Relaxed structures: Cm ScAl3N4(010) [wurtzite (11-20)] on I-42d CaGeN2(100)

2 cells of ScAl3N4(010) on 3 of CaGeN2(100), with [001] along [010]; the film is strained by +4.8% and −2.8% in the plane and −0.3% along its normal. The learned potential PET-MAD placed the film on the substrate, for up to three pairs of terminations. DFT then relaxed up to 6 Å on each side of the interface, with the rest of the substrate held and the rest of the film rigid, and the same atoms of each slab alone.

The strained slab of Cm ScAl3N4(010) [wurtzite (11-20)] alone (72 Al, 96 N and 24 Sc atoms), relaxed in r2SCAN+rVV10:
192
Lattice="5.4352 0 0 0 21.2007 0 0 0 32" pbc="T T F"
Sc 4.771 4.201 7.017
Sc 4.771 14.802 7.017
N 1.142 8.714 7.12
N 1.142 19.314 7.12
N 1.207 3.524 7.297
N 1.207 14.125 7.297
N 4.941 0.829 7.426
N 4.872 6.127 7.44
N 4.941 11.429 7.426
N 4.872 16.727 7.44
Al 5.059 9.618 7.456
Al 5.059 20.219 7.456
Al 1.058 1.753 7.604
Al 1.017 6.965 7.553
Al 1.058 12.354 7.604
Al 1.017 17.565 7.553
N 3.854 3.472 8.693
Sc 2.167 9.537 8.682
N 3.854 14.072 8.693
Sc 2.167 20.138 8.682
Al 2.121 4.224 8.771
N 4.076 8.833 8.826
Al 2.121 14.824 8.771
N 4.076 19.433 8.826
N 2.15 1.043 8.907
Al 3.944 1.581 8.854
N 2.149 6.229 8.867
Al 3.951 6.894 8.855
N 2.15 11.643 8.907
Al 3.944 12.181 8.853
N 2.149 16.829 8.867
Al 3.951 17.494 8.855
Sc 4.839 4.277 10.312
Sc 4.839 14.878 10.312
N 1.349 3.605 10.423
N 1.197 8.805 10.351
Al 4.899 9.537 10.426
N 1.349 14.206 10.423
N 1.197 19.406 10.351
Al 4.899 20.137 10.426
N 4.885 0.954 10.459
Al 1.262 1.673 10.489
N 4.846 6.385 10.47
Al 1.234 6.896 10.47
N 4.885 11.554 10.459
Al 1.262 12.273 10.489
N 4.846 16.985 10.47
Al 1.234 17.496 10.47
N 2.151 1.093 12.043
Al 3.976 1.616 12.029
N 3.913 3.523 11.974
Al 2.179 4.256 12.003
N 2.171 6.266 12.027
Al 3.982 6.981 12.031
N 4.074 8.917 12.014
Sc 2.134 9.585 11.983
N 2.151 11.694 12.043
Al 3.976 12.217 12.029
N 3.913 14.124 11.974
Al 2.179 14.857 12.003
N 2.171 16.866 12.027
Al 3.983 17.581 12.031
N 4.074 19.517 12.014
Sc 2.134 20.185 11.983
N 4.895 0.966 13.606
Al 1.272 1.693 13.605
N 1.362 3.632 13.606
Sc 4.856 4.298 13.607
N 4.861 6.411 13.606
Al 1.259 6.914 13.605
N 1.175 8.808 13.607
Al 4.897 9.551 13.607
N 4.895 11.566 13.606
Al 1.272 12.293 13.605
N 1.362 14.232 13.606
Sc 4.856 14.898 13.607
N 4.861 17.011 13.606
Al 1.259 17.515 13.605
N 1.175 19.408 13.607
Al 4.897 20.152 13.607
N 2.143 1.111 15.201
Al 3.977 1.614 15.2
N 3.893 3.508 15.202
Al 2.18 4.251 15.202
N 2.178 6.266 15.201
Al 3.99 6.993 15.201
N 4.08 8.932 15.201
Sc 2.138 9.598 15.202
N 2.143 11.711 15.201
Al 3.977 12.215 15.2
N 3.893 14.108 15.202
Al 2.18 14.851 15.202
N 2.178 16.866 15.201
Al 3.99 17.593 15.201
N 4.08 19.533 15.201
Sc 2.138 20.198 15.202
N 4.895 0.966 16.796
Al 1.272 1.693 16.796
N 1.362 3.632 16.797
Sc 4.856 4.298 16.797
N 4.861 6.411 16.796
Al 1.259 6.914 16.796
N 1.175 8.808 16.798
Al 4.897 9.551 16.797
N 4.895 11.566 16.796
Al 1.272 12.293 16.796
N 1.362 14.232 16.797
Sc 4.856 14.898 16.797
N 4.861 17.011 16.796
Al 1.259 17.515 16.796
N 1.175 19.408 16.798
Al 4.897 20.152 16.797
N 2.143 1.111 18.392
Al 3.977 1.614 18.391
N 3.893 3.508 18.393
Al 2.18 4.251 18.392
N 2.178 6.266 18.391
Al 3.99 6.993 18.391
N 4.08 8.932 18.392
Sc 2.138 9.598 18.392
N 2.143 11.711 18.392
Al 3.977 12.215 18.391
N 3.893 14.108 18.393
Al 2.18 14.851 18.392
N 2.178 16.866 18.391
Al 3.99 17.593 18.391
N 4.08 19.533 18.392
Sc 2.138 20.198 18.392
N 4.895 0.966 19.987
Al 1.272 1.693 19.986
N 1.362 3.632 19.987
Sc 4.856 4.298 19.988
N 4.861 6.411 19.987
Al 1.259 6.914 19.986
N 1.175 8.808 19.988
Al 4.897 9.551 19.987
N 4.895 11.566 19.987
Al 1.272 12.293 19.986
N 1.362 14.232 19.987
Sc 4.856 14.898 19.988
N 4.861 17.011 19.987
Al 1.259 17.515 19.986
N 1.175 19.408 19.988
Al 4.897 20.152 19.987
N 2.131 1.089 21.539
Al 3.955 1.607 21.531
Al 3.975 6.985 21.526
N 2.131 11.69 21.539
Al 3.955 12.208 21.531
Al 3.975 17.585 21.526
N 3.921 3.514 21.632
Al 2.191 4.242 21.567
N 2.165 6.262 21.553
N 4.061 8.922 21.578
Sc 2.11 9.582 21.643
N 3.921 14.114 21.632
Al 2.191 14.842 21.567
N 2.165 16.862 21.553
N 4.061 19.522 21.578
Sc 2.11 20.182 21.643
N 4.868 0.946 23.144
N 4.867 6.363 23.107
N 4.868 11.547 23.144
N 4.867 16.964 23.107
Al 1.239 1.605 23.156
N 1.371 3.546 23.168
Al 1.225 6.899 23.152
Al 4.837 9.533 23.227
Al 1.239 12.205 23.156
N 1.371 14.147 23.168
Al 1.225 17.499 23.152
Al 4.837 20.133 23.227
Sc 4.892 4.25 23.301
N 1.141 8.795 23.294
Sc 4.892 14.85 23.301
N 1.141 19.395 23.294
Al 3.78 7.064 24.41
Al 3.78 17.664 24.41
Al 3.737 1.689 24.461
Al 2.353 4.339 24.526
Al 3.737 12.29 24.461
Al 2.353 14.939 24.526
N 2.151 0.861 24.587
N 2.217 6.152 24.583
N 2.151 11.461 24.587
N 2.217 16.753 24.583
N 3.939 8.836 24.717
N 3.939 19.436 24.717
N 3.872 3.442 24.861
N 3.872 14.042 24.861
Sc 2.066 9.522 24.971
Sc 2.066 20.122 24.971
